Relaxed structures: R-3 CrCl3(0001) on P63/mmc LiNbO2(0001)

1 cell of CrCl3(0001) on 4 of LiNbO2(0001), with [11-20] along [11-20]; the film is strained by −2.7% and −2.7% in the plane and +2.9% along its normal. The learned potential PET-MAD placed the film on the substrate, for up to three pairs of terminations. DFT then relaxed up to 6 Å on each side of the interface, with the rest of the substrate held and the rest of the film rigid, and the same atoms of each slab alone.

The interface (24 Cl, 8 Cr, 16 Li, 16 Nb and 32 O atoms), relaxed in r2SCAN+rVV10:
96
Lattice="-5.7923 0 0 2.8962 -5.0163 0 0 0 56" pbc="T T F"
Li -2.852 -4.994 6.643
Li -4.3 -2.486 6.643
O 1.478 -4.165 7.477
O 0.03 -1.656 7.477
O -1.467 -4.193 7.55
O -2.915 -1.685 7.55
Nb -0.01 -3.351 8.801
Nb -1.458 -0.843 8.801
Nb -2.883 -3.339 8.863
Nb -4.331 -0.831 8.863
O 1.436 -4.187 10.14
O -0.012 -1.679 10.14
O -1.431 -4.172 10.175
O -2.88 -1.664 10.175
Li 0.013 -5.011 11.407
Li -1.435 -2.503 11.407
Li 1.448 -2.514 11.414
Li 0 -0.006 11.414
O -2.896 -3.344 12.678
O 0 -3.344 12.678
O -4.344 -0.836 12.678
O -1.448 -0.836 12.678
Nb -1.448 -4.18 14.001
Nb 1.448 -4.18 14.001
Nb -2.896 -1.672 14.001
Nb 0 -1.672 14.001
O -2.896 -3.344 15.325
O 0 -3.344 15.325
O -4.344 -0.836 15.325
O -1.448 -0.836 15.325
Li -1.448 -2.508 16.593
Li 1.448 -2.508 16.593
Li -2.896 0 16.593
Li 0 0 16.593
O -1.448 -4.18 17.861
O 1.448 -4.18 17.861
O -2.896 -1.672 17.861
O 0 -1.672 17.861
Nb -2.896 -3.344 19.185
Nb 0 -3.344 19.185
Nb -4.344 -0.836 19.185
Nb -1.448 -0.836 19.185
O -1.448 -4.18 20.508
O 1.448 -4.18 20.508
O -2.896 -1.672 20.508
O 0 -1.672 20.508
Li 0.007 -5.006 21.79
Li -1.442 -2.498 21.789
Li 1.438 -2.508 21.793
Li -0.01 0.001 21.793
O -2.911 -3.339 23.043
O -4.358 -0.83 23.043
O 0.006 -3.328 23.064
O -1.443 -0.819 23.064
Nb -1.462 -4.17 24.349
Nb -2.91 -1.663 24.348
Nb 1.45 -4.163 24.403
Nb 0.001 -1.654 24.4
O -2.865 -3.309 25.616
O -4.315 -0.803 25.618
O -0.045 -3.355 25.687
O -1.494 -0.848 25.681
Li -0.067 -5.005 26.774
Li -1.46 -2.487 26.756
Cl -1.762 -3.587 28.842
Cl 1.113 -1.958 28.875
Cl -1.827 -0.214 28.89
Cr 0.105 -3.548 30.295
Cr -2.81 -1.875 30.303
Cl -0.897 -1.919 31.619
Cl 1.977 -3.501 31.652
Cl -3.722 -0.143 31.658
Cl -1.949 -3.526 34.749
Cl -4.684 -1.755 34.749
Cl -1.783 -0.272 34.749
Cr -2.805 -1.851 36.117
Cr 0.091 -0.179 36.122
Cl -3.662 -3.52 37.49
Cl -0.932 -1.758 37.49
Cl -3.823 -0.275 37.49
Cl -1.783 -3.616 40.652
Cl 0.947 -1.854 40.652
Cl -1.788 -0.083 40.652
Cr 0.091 -3.523 42.025
Cr 0.091 -0.179 42.02
Cl 1.969 -3.619 43.394
Cl -0.765 -1.848 43.394
Cl -3.828 -0.086 43.394
Cl -1.788 -3.427 46.556
Cl 1.113 -1.944 46.556
Cl -1.949 -0.182 46.556
Cr 0.091 -3.523 47.924
Cr -2.805 -1.851 47.929
Cl 1.964 -3.43 49.297
Cl -0.927 -1.947 49.297
Cl -3.661 -0.176 49.297

The strained slab of R-3 CrCl3(0001) alone (24 Cl and 8 Cr atoms), relaxed in r2SCAN+rVV10:
32
Lattice="-5.7923 0 0 2.8962 -5.0163 0 0 0 33.6" pbc="T T F"
Cl -1.792 -3.447 6.584
Cl 1.109 -1.933 6.584
Cl -1.926 -0.184 6.585
Cr 0.095 -3.526 7.947
Cr -2.801 -1.855 7.951
Cl 1.979 -3.45 9.314
Cl -0.913 -1.932 9.314
Cl -3.678 -0.18 9.313
Cl -1.944 -3.529 12.478
Cl -4.679 -1.758 12.478
Cl -1.777 -0.275 12.478
Cr -2.8 -1.854 13.846
Cr 0.096 -0.182 13.851
Cl -3.656 -3.523 15.219
Cl -0.926 -1.761 15.219
Cl -3.817 -0.278 15.219
Cl -1.777 -3.619 18.381
Cl 0.952 -1.857 18.381
Cl -1.783 -0.086 18.381
Cr 0.096 -0.182 19.749
Cr 0.096 -3.526 19.754
Cl 1.975 -3.622 21.122
Cl -0.76 -1.851 21.122
Cl -3.822 -0.088 21.122
Cl -1.782 -3.43 24.284
Cl 1.119 -1.947 24.284
Cl -1.944 -0.185 24.284
Cr 0.096 -3.526 25.652
Cr -2.8 -1.854 25.657
Cl 1.97 -3.433 27.025
Cl -0.921 -1.95 27.025
Cl -3.656 -0.179 27.025
